Relaxed surfaces of Mn5TcCr4H10 (P4/m)

Miller indices refer to the conventional cell with roughly a = 6.1 Å, c = 3.8 Å. A slab's termination, or an adsorbate's site, needn't be the most stable one. Unless it was free, the lattice is the bulk crystal's, which may come from another functional.

A (001) slab (24 Cr, 60 H, 30 Mn and 6 Tc atoms, net moment 8.5 μB), relaxed in r2SCAN with the first 40 atoms held:
120
Lattice="8.9236 0 0 0 8.9236 0 0 0 24.2365" pbc="T T F"
H 0 0 11.139
Tc 4.462 0 11.139
H 2.788 0.855 11.139
Cr 7.142 0.885 11.139
H 5.317 1.674 11.139
Cr 0.885 1.782 11.139
Cr 3.577 2.68 11.139
H 8.068 2.788 11.139
H 1.674 3.606 11.139
Cr 6.244 3.577 11.139
Tc 0 4.462 11.139
H 4.462 4.462 11.139
Cr 2.68 5.347 11.139
H 7.25 5.317 11.139
H 0.855 6.135 11.139
Cr 5.347 6.244 11.139
Cr 8.039 7.142 11.139
H 3.606 7.25 11.139
Cr 1.782 8.039 11.139
H 6.135 8.068 11.139
Mn 0 0 13.098
H 4.462 0 13.098
Mn 2.649 0.851 13.098
H 7.429 0.882 13.098
H 0.882 1.495 13.098
Mn 5.312 1.812 13.098
Mn 8.073 2.649 13.098
H 3.58 2.967 13.098
Mn 1.812 3.611 13.098
H 5.956 3.58 13.098
H 0 4.462 13.098
Mn 4.462 4.462 13.098
H 2.967 5.344 13.098
Mn 7.111 5.312 13.098
H 5.344 5.956 13.098
Mn 0.851 6.274 13.098
Mn 3.611 7.111 13.098
H 8.042 7.429 13.098
H 1.495 8.042 13.098
Mn 6.274 8.073 13.098
H 0 0 6.601
H 2.967 0.804 6.595
H 5.266 1.495 6.595
H 8.115 2.97 6.595
H 1.492 3.653 6.595
H 4.462 4.462 6.601
H 7.432 5.27 6.595
H 0.809 5.954 6.595
H 3.658 7.429 6.595
H 5.957 8.12 6.595
Tc 4.462 0 7.218
Cr 7.138 0.804 7.238
Cr 0.803 1.786 7.239
Cr 3.658 2.676 7.238
Cr 6.248 3.659 7.239
Tc 0 4.462 7.22
Cr 2.676 5.265 7.239
Cr 5.265 6.247 7.238
Cr 8.12 7.138 7.239
Cr 1.786 8.12 7.238
H 4.462 0 9.032
H 0 4.462 9.034
Mn 2.678 0.849 9.144
Mn 5.31 1.784 9.144
Mn 8.074 2.677 9.145
Mn 1.785 3.613 9.145
Mn 7.139 5.311 9.145
Mn 0.849 6.247 9.145
Mn 3.613 7.139 9.144
Mn 6.246 8.075 9.144
Mn 0 0 9.23
H 7.453 0.906 9.226
H 0.906 1.47 9.224
H 3.556 2.991 9.226
H 5.932 3.556 9.224
Mn 4.462 4.462 9.23
H 2.992 5.368 9.224
H 5.368 5.932 9.226
H 8.018 7.453 9.224
H 1.471 8.018 9.226
H 0 0 14.845
H 4.462 4.462 14.845
Tc 4.462 0 14.992
Tc 0 4.462 14.971
Cr 7.16 0.834 15.139
H 2.841 0.895 15.071
H 5.357 1.62 15.071
Cr 0.881 1.814 15.086
Cr 3.628 2.698 15.139
H 8.082 2.834 15.079
H 1.628 3.62 15.079
Cr 6.276 3.581 15.086
Cr 2.647 5.343 15.086
H 7.296 5.303 15.079
H 0.841 6.09 15.079
Cr 5.296 6.225 15.139
Cr 8.043 7.109 15.086
H 3.567 7.303 15.071
H 6.082 8.029 15.071
Cr 1.763 8.09 15.139
H 0 4.462 16.744
H 4.462 0 16.771
Mn 0 0 17.017
Mn 4.462 4.462 17.017
Mn 2.716 0.96 17.116
Mn 5.422 1.746 17.116
Mn 8.004 2.701 17.108
Mn 1.761 3.542 17.108
Mn 7.162 5.381 17.108
Mn 0.92 6.223 17.108
Mn 3.502 7.177 17.116
Mn 6.208 7.963 17.116
H 6.331 0.551 18.092
H 3.911 1.869 18.092
H 0.55 2.713 18.106
H 7.175 3.912 18.106
H 1.749 5.011 18.106
H 8.374 6.211 18.106
H 5.012 7.054 18.092
H 2.593 8.373 18.092

A (310) slab (24 Cr, 60 H, 30 Mn and 6 Tc atoms), relaxed in r2SCAN:
120
Lattice="3.9186 0 0 0 19.9537 0 0 0 24.9451" pbc="T T F"
H 1.959 0.387 6.541
H 1.959 8.04 6.648
H 1.959 3.683 6.795
H 0 10.041 6.841
H 0 13.698 6.785
H 1.959 15.867 6.769
H 0 2.008 6.915
H 0 18.141 6.867
Mn 0 0.054 7.267
Tc 1.959 1.973 7.361
Mn 0 3.952 7.446
Cr 1.959 9.817 7.44
Mn 0 11.914 7.402
H 0 5.973 7.528
Cr 1.959 6.302 7.545
Mn 0 8.06 7.475
H 1.959 11.849 7.52
Cr 1.959 13.913 7.519
Mn 0 15.84 7.459
Cr 1.959 17.817 7.505
H 1.959 1.997 9.102
Cr 1.959 4.011 9.35
H 0 12.13 9.313
Mn 0 1.903 9.355
Mn 0 6.035 9.397
H 0 7.768 9.445
Cr 1.959 19.945 9.406
H 0 4.308 9.493
H 1.959 6.009 9.454
Mn 0 9.938 9.527
Cr 1.959 11.911 9.483
Mn 0 13.94 9.541
Tc 1.959 15.896 9.547
H 1.959 17.781 9.512
Mn 0 17.894 9.473
Cr 1.959 8.006 9.609
H 1.959 14.041 9.594
H 0 15.908 9.551
H 1.959 9.965 9.735
H 0 19.779 9.684
H 0 6.129 11.17
H 0 1.722 11.26
Cr 1.959 1.987 11.402
Mn 0 4.039 11.368
Cr 1.959 5.981 11.385
H 1.959 15.968 11.388
Mn 0 19.945 11.412
H 1.959 19.949 11.398
H 1.959 3.974 11.491
Mn 0 7.978 11.507
H 1.959 11.831 11.527
Mn 0 15.902 11.518
Cr 1.959 17.957 11.455
H 1.959 8.071 11.584
H 0 9.964 11.561
Tc 1.959 9.983 11.564
Mn 0 11.945 11.575
Cr 1.959 13.945 11.556
H 0 18.218 11.561
H 0 13.811 11.788
H 0 0.153 13.156
Cr 1.959 0.019 13.388
Mn 0 2.02 13.369
H 1.959 2.133 13.417
H 0 4.001 13.383
Tc 1.959 3.982 13.379
H 1.959 5.894 13.36
Mn 0 5.987 13.437
H 0 15.701 13.383
Mn 0 18.016 13.426
H 1.959 9.99 13.453
Cr 1.959 11.977 13.542
Mn 0 13.973 13.532
H 1.959 13.969 13.546
Cr 1.959 15.961 13.489
Cr 1.959 7.984 13.559
Mn 0 9.926 13.576
H 1.959 17.95 13.556
H 0 12.242 13.683
H 0 7.835 13.774
H 1.959 3.999 15.209
Cr 1.959 5.958 15.335
H 0 14.139 15.26
Mn 0 0.025 15.403
Mn 0 4.027 15.417
H 1.959 16.137 15.432
H 0 18.01 15.393
Tc 1.959 18.022 15.397
H 1.959 19.878 15.351
Cr 1.959 2.053 15.461
H 0 6.196 15.499
Mn 0 7.93 15.547
H 1.959 7.956 15.49
H 0 9.656 15.451
Cr 1.959 13.974 15.538
Mn 0 16.025 15.471
H 0 1.835 15.63
Cr 1.959 9.954 15.595
Mn 0 12.062 15.589
H 1.959 11.968 15.842
Cr 1.959 0.05 17.425
H 1.959 2.115 17.423
Cr 1.959 7.662 17.399
H 0 7.991 17.416
Cr 1.959 16.101 17.439
Mn 0 2.05 17.541
Cr 1.959 4.147 17.504
Mn 0 5.904 17.469
Mn 0 10.013 17.498
Mn 0 18.079 17.485
Tc 1.959 11.992 17.583
Mn 0 13.911 17.677
H 0 11.958 18.029
H 0 3.923 18.104
H 1.959 10.283 18.149
H 0 15.778 18.077
H 0 0.267 18.159
H 1.959 18.052 18.175
H 1.959 5.924 18.296
H 1.959 13.578 18.404

A (210) slab (32 Cr, 80 H, 40 Mn and 8 Tc atoms), relaxed in r2SCAN:
160
Lattice="3.9186 0 0 0 28.2188 0 0 0 26.4557" pbc="T T F"
H 1.959 19.48 7.02
H 0 21.196 7.163
H 1.959 15.739 7.349
H 0 17.805 7.418
Cr 1.959 21.378 7.447
Mn 0 19.51 7.726
H 0 27.591 7.754
Cr 1.959 17.699 7.901
H 1.959 25.516 8.026
H 1.959 1.462 8.062
H 1.959 11.41 8.078
Mn 0 15.84 8.124
Mn 0 1.179 8.216
H 1.959 8.073 8.347
H 0 9.81 8.358
Cr 1.959 14.127 8.443
H 0 13.789 8.465
H 0 23.88 8.627
Mn 0 11.793 8.678
Mn 0 25.84 8.714
Cr 1.959 27.858 8.661
H 0 6.072 8.942
Tc 1.959 9.814 8.893
Mn 0 21.968 9.019
Tc 1.959 23.973 8.973
Mn 0 8.021 9.066
H 1.959 22.173 9.286
H 0 20.083 9.359
Cr 1.959 6.059 9.537
Mn 0 3.813 9.61
Cr 1.959 19.94 9.645
H 1.959 3.968 9.891
Mn 0 18.025 9.894
Cr 1.959 1.955 10.034
H 0 1.602 10.147
H 0 15.864 10.111
H 1.959 18.036 10.105
Cr 1.959 16.118 10.226
Mn 0 14.137 10.319
H 1.959 14.121 10.375
H 1.959 10.12 10.616
Cr 1.959 12.134 10.552
Mn 0 28.144 10.552
H 1.959 28.134 10.574
H 0 12.439 10.66
H 1.959 24.187 10.727
Cr 1.959 26.177 10.719
H 0 26.458 10.839
Mn 0 10.088 10.896
Mn 0 24.158 10.961
Cr 1.959 8.238 11.244
Cr 1.959 22.266 11.27
Mn 0 6.221 11.448
H 1.959 6.127 11.516
H 0 8.101 11.525
H 0 22.167 11.546
H 1.959 20.193 11.595
Mn 0 20.286 11.635
H 0 4.239 11.705
Tc 1.959 4.254 11.705
H 0 18.325 11.911
Tc 1.959 18.329 11.931
Mn 0 2.255 12.03
H 1.959 2.406 12.022
H 0 14.494 12.058
Mn 0 16.364 12.132
H 0 0.39 12.237
H 1.959 16.467 12.195
Cr 1.959 14.382 12.291
Cr 1.959 0.252 12.475
Mn 0 12.454 12.543
H 1.959 12.409 12.68
Mn 0 26.517 12.734
H 0 10.172 12.81
Cr 1.959 10.439 12.882
H 0 24.258 12.885
H 1.959 26.502 12.896
Cr 1.959 24.53 12.997
Mn 0 8.479 13.21
H 1.959 8.475 13.205
Mn 0 22.552 13.243
H 1.959 22.556 13.247
Cr 1.959 6.501 13.456
H 1.959 4.529 13.557
H 0 6.773 13.567
Cr 1.959 20.592 13.573
H 0 20.859 13.644
Mn 0 4.513 13.719
H 1.959 18.623 13.776
Mn 0 18.578 13.913
Cr 1.959 2.56 13.977
H 0 2.423 14.216
Cr 1.959 16.65 14.167
H 1.959 14.564 14.262
Mn 0 14.668 14.326
H 1.959 0.405 14.43
Mn 0 0.556 14.423
H 0 16.538 14.399
H 0 12.706 14.546
Tc 1.959 12.702 14.526
H 0 26.791 14.748
Tc 1.959 26.777 14.747
Mn 0 10.745 14.82
H 0 8.864 14.906
H 1.959 10.838 14.86
H 0 22.931 14.927
H 1.959 24.903 14.937
Mn 0 24.81 15.004
Cr 1.959 8.764 15.183
Cr 1.959 22.794 15.207
Mn 0 6.872 15.491
H 0 4.572 15.613
Mn 0 20.944 15.558
Cr 1.959 4.853 15.733
H 1.959 6.843 15.725
H 0 18.594 15.797
H 1.959 20.913 15.837
Mn 0 2.886 15.901
H 1.959 2.896 15.879
Cr 1.959 18.899 15.905
Mn 0 16.896 16.138
H 1.959 16.912 16.082
Cr 1.959 14.914 16.231
H 0 1.209 16.308
H 0 15.169 16.346
Cr 1.959 0.856 16.419
H 1.959 12.995 16.351
Mn 0 13.006 16.562
H 1.959 27.061 16.562
Cr 1.959 11.09 16.81
Mn 0 27.217 16.845
Cr 1.959 24.971 16.917
H 0 10.947 17.095
H 1.959 8.857 17.168
Mn 0 9.062 17.434
Mn 0 23.013 17.384
Tc 1.959 7.057 17.479
H 0 24.964 17.51
Tc 1.959 21.222 17.56
Mn 0 5.189 17.737
Cr 1.959 3.172 17.791
H 0 7.149 17.825
Mn 0 19.241 17.778
Cr 1.959 16.905 18.014
H 0 17.244 17.993
H 0 21.226 18.096
H 1.959 22.97 18.096
Mn 0 1.633 18.237
Mn 0 15.191 18.333
H 1.959 1.349 18.391
H 1.959 5.513 18.425
H 1.959 19.628 18.376
Cr 1.959 13.33 18.555
H 0 3.44 18.699
Mn 0 11.518 18.729
Cr 1.959 9.651 19.006
H 0 13.224 19.036
H 1.959 15.291 19.107
H 0 9.832 19.291
H 1.959 11.549 19.436

A (100) slab (16 Cr, 40 H, 20 Mn and 4 Tc atoms, net moment 0.1 μB), relaxed in r2SCAN with the first 28 atoms held:
80
Lattice="3.9186 0 0 0 12.6198 0 0 0 27.1545" pbc="T T F"
H 0 3.155 11.742
Tc 1.959 3.155 11.742
H 0 9.465 11.742
Tc 1.959 9.465 11.742
H 1.959 4.943 12.32
H 1.959 11.253 12.32
Mn 0 5.038 12.422
Mn 0 11.348 12.422
Cr 1.959 0.634 13.011
Cr 1.959 6.944 13.011
H 0 0.433 13.216
H 0 6.743 13.216
H 1.959 2.576 13.53
H 1.959 8.886 13.53
Mn 0 2.475 13.625
Mn 0 8.785 13.625
Cr 1.959 4.424 14.262
Cr 1.959 10.734 14.262
H 0 4.629 14.463
H 0 10.939 14.463
Mn 0 0 14.897
H 1.959 0 14.897
Mn 0 6.31 14.897
H 1.959 6.31 14.897
H 0 1.681 15.33
H 0 7.99 15.33
Cr 1.959 1.886 15.531
Cr 1.959 8.196 15.531
H 1.959 9.691 6.578
Mn 0 9.407 7.213
H 0 11.341 7.324
H 1.959 6.815 7.858
Cr 1.959 10.852 7.912
H 0 4.63 8.001
Cr 1.959 4.834 8.047
H 0 1.982 8.541
Mn 0 6.534 8.476
H 1.959 0.025 8.64
Mn 0 0.121 8.553
H 0 8.395 8.901
Cr 1.959 1.931 9.201
Cr 1.959 8.185 9.197
Mn 0 3.696 9.684
Mn 0 10.114 9.83
H 1.959 3.765 9.916
H 1.959 10.069 9.997
H 0 5.945 10.317
H 0 12.241 10.386
Cr 1.959 5.666 10.527
Cr 1.959 11.988 10.46
Mn 0 1.27 11.146
Mn 0 7.582 11.103
H 1.959 1.378 11.189
H 1.959 7.689 11.197
Mn 0 3.839 16.195
Mn 0 10.143 16.203
H 1.959 3.681 16.343
H 1.959 9.995 16.35
H 0 12.143 16.529
H 0 5.901 16.592
Cr 1.959 11.952 16.73
Cr 1.959 5.621 16.786
Mn 0 1.217 17.278
H 1.959 1.282 17.358
H 1.959 7.847 17.439
Mn 0 7.606 17.474
H 0 3.078 18.057
Tc 1.959 9.529 18.081
Tc 1.959 3.087 18.152
H 0 9.252 18.48
Mn 0 4.931 18.724
Mn 0 11.118 18.833
H 1.959 4.643 19.043
Cr 1.959 6.928 19.148
Cr 1.959 0.467 19.162
H 1.959 10.619 19.52
H 0 6.457 19.671
Mn 0 2.099 19.803
H 1.959 2.312 19.87
H 0 0.166 19.981
